Relaxed structures: F-43m GaAs(110) on Pnma YScO3(100)

2 cells of GaAs(110) on 1 of YScO3(100), with [001] along [001]; the film is strained by −1.3% and −4.1% in the plane and +2.0% along its normal. The learned potential PET-MAD placed the film on the substrate, for up to three pairs of terminations. DFT then relaxed up to 6 Å on each side of the interface, with the rest of the substrate held and the rest of the film rigid, and the same atoms of each slab alone.

The interface (24 As, 24 Ga, 42 O, 14 Sc and 14 Y atoms), relaxed in r2SCAN+rVV10:
118
Lattice="5.4169 0 0 0 7.8883 0 0 0 57.6" pbc="T T F"
O 3.432 0.138 7.188
O 3.432 3.809 7.187
O 0.574 1.974 7.635
Y 2.796 5.918 7.861
Sc 5.248 0.116 8.044
Sc 5.247 3.831 8.043
Y 2.654 1.975 8.198
O 4.911 5.918 8.198
O 1.573 4.487 9.143
O 1.574 7.346 9.143
O 4.4 0.506 9.792
O 4.399 3.435 9.79
O 1.989 1.973 10.466
Y 0.148 5.917 10.459
Sc 2.673 0.02 10.828
Sc 2.672 3.925 10.829
O 3.386 5.917 11.075
Y 5.303 1.973 11.219
O 1.044 4.484 11.973
O 1.046 7.349 11.974
O 3.734 0.532 12.585
O 3.734 3.413 12.585
Y 2.606 5.916 13.323
O 0.702 1.972 13.361
Sc 0 0 13.686
Sc 0 3.944 13.686
O 4.715 5.916 14.012
Y 2.811 1.972 14.05
O 1.683 4.476 14.788
O 1.683 7.357 14.788
O 4.392 0.532 15.442
O 4.392 3.413 15.442
O 2.006 1.972 16.218
Y 0.102 5.916 16.18
Sc 2.708 0 16.544
Sc 2.708 3.944 16.544
Y 5.314 1.972 16.908
O 3.41 5.916 16.87
O 1.025 4.476 17.645
O 1.025 7.357 17.645
O 3.734 0.532 18.3
O 3.734 3.413 18.3
Y 2.606 5.916 19.037
O 0.702 1.972 19.075
Sc 0 0 19.401
Sc 0 3.944 19.401
O 4.715 5.916 19.727
Y 2.811 1.972 19.765
O 1.683 4.476 20.503
O 1.683 7.357 20.503
O 4.393 0.535 21.134
O 4.393 3.411 21.135
O 2.031 1.972 21.971
Y 0.083 5.916 21.975
Sc 2.722 3.951 22.21
Sc 2.722 7.881 22.21
O 3.341 5.916 22.497
Y 5.299 1.972 22.608
O 1.085 4.423 23.373
O 1.084 7.41 23.372
O 3.798 0.512 23.959
O 3.797 3.433 23.961
O 0.557 1.972 24.743
Y 2.651 5.914 24.696
O 4.822 5.917 24.85
Sc 0.035 4.017 25.108
Sc 0.036 7.815 25.106
Y 2.633 1.972 25.173
O 1.885 4.152 26.042
O 1.885 7.677 26.04
As 4.124 1.967 27.593
As 4.28 5.91 27.705
Ga 2.726 4.058 27.779
Ga 2.727 7.766 27.778
Ga 5.336 1.966 29.729
As 1.3 3.946 29.755
As 1.301 7.876 29.754
Ga 5.311 5.911 29.851
Ga 2.619 0.014 31.804
As 4.027 1.966 31.791
Ga 2.619 3.92 31.804
As 3.979 5.911 31.852
Ga 5.332 1.966 33.851
As 1.295 3.939 33.851
Ga 5.332 5.91 33.851
As 1.295 7.883 33.851
As 4.003 1.967 35.888
Ga 2.624 3.938 35.888
As 4.003 5.911 35.888
Ga 2.624 7.882 35.888
Ga 5.332 1.966 37.925
As 1.295 3.939 37.925
Ga 5.332 5.91 37.925
As 1.295 7.883 37.925
As 4.003 1.967 39.962
Ga 2.624 3.938 39.962
As 4.003 5.911 39.962
Ga 2.624 7.882 39.962
Ga 5.332 1.966 42
As 1.295 3.939 42
Ga 5.332 5.91 42
As 1.295 7.883 42
As 4.003 1.967 44.037
Ga 2.624 3.938 44.037
As 4.003 5.911 44.037
Ga 2.624 7.882 44.037
Ga 5.348 1.965 46.049
Ga 5.348 5.909 46.049
As 1.32 3.938 46.094
As 1.32 7.882 46.094
As 4.004 1.963 48.079
As 4.004 5.907 48.079
Ga 2.607 3.935 48.205
Ga 2.607 7.879 48.205
Ga 0.331 1.96 49.734
Ga 0.331 5.905 49.734
As 1.514 3.932 50.42
As 1.514 7.876 50.42

The strained slab of F-43m GaAs(110) alone (24 As and 24 Ga atoms), relaxed in r2SCAN+rVV10:
48
Lattice="5.4169 0 0 0 7.8883 0 0 0 36" pbc="T T F"
As 4.183 1.963 6.511
As 4.183 5.907 6.511
Ga 3.001 3.936 7.204
Ga 3.001 7.88 7.205
Ga 5.277 1.964 8.727
Ga 5.276 5.908 8.727
As 1.262 3.936 8.859
As 1.261 7.881 8.859
As 3.998 1.964 10.837
As 3.998 5.908 10.837
Ga 2.606 3.936 10.893
Ga 2.606 7.88 10.893
Ga 5.3 1.961 12.905
As 1.262 3.934 12.905
Ga 5.3 5.905 12.905
As 1.262 7.879 12.905
As 3.971 1.962 14.942
Ga 2.591 3.933 14.942
As 3.971 5.906 14.942
Ga 2.591 7.878 14.942
Ga 5.3 1.961 16.979
As 1.262 3.934 16.979
Ga 5.3 5.905 16.979
As 1.262 7.879 16.979
As 3.971 1.962 19.017
Ga 2.591 3.933 19.017
As 3.971 5.906 19.017
Ga 2.591 7.878 19.017
Ga 5.3 1.961 21.054
As 1.262 3.934 21.054
Ga 5.3 5.905 21.054
As 1.262 7.879 21.054
As 3.971 1.962 23.091
Ga 2.591 3.933 23.091
As 3.971 5.906 23.091
Ga 2.591 7.878 23.091
Ga 5.315 1.961 25.103
As 1.288 3.933 25.148
Ga 5.315 5.905 25.103
As 1.288 7.877 25.148
As 3.971 1.958 27.133
As 3.971 5.902 27.133
Ga 2.575 3.93 27.259
Ga 2.575 7.875 27.259
Ga 0.299 1.956 28.788
Ga 0.299 5.9 28.788
As 1.482 3.928 29.474
As 1.482 7.872 29.474
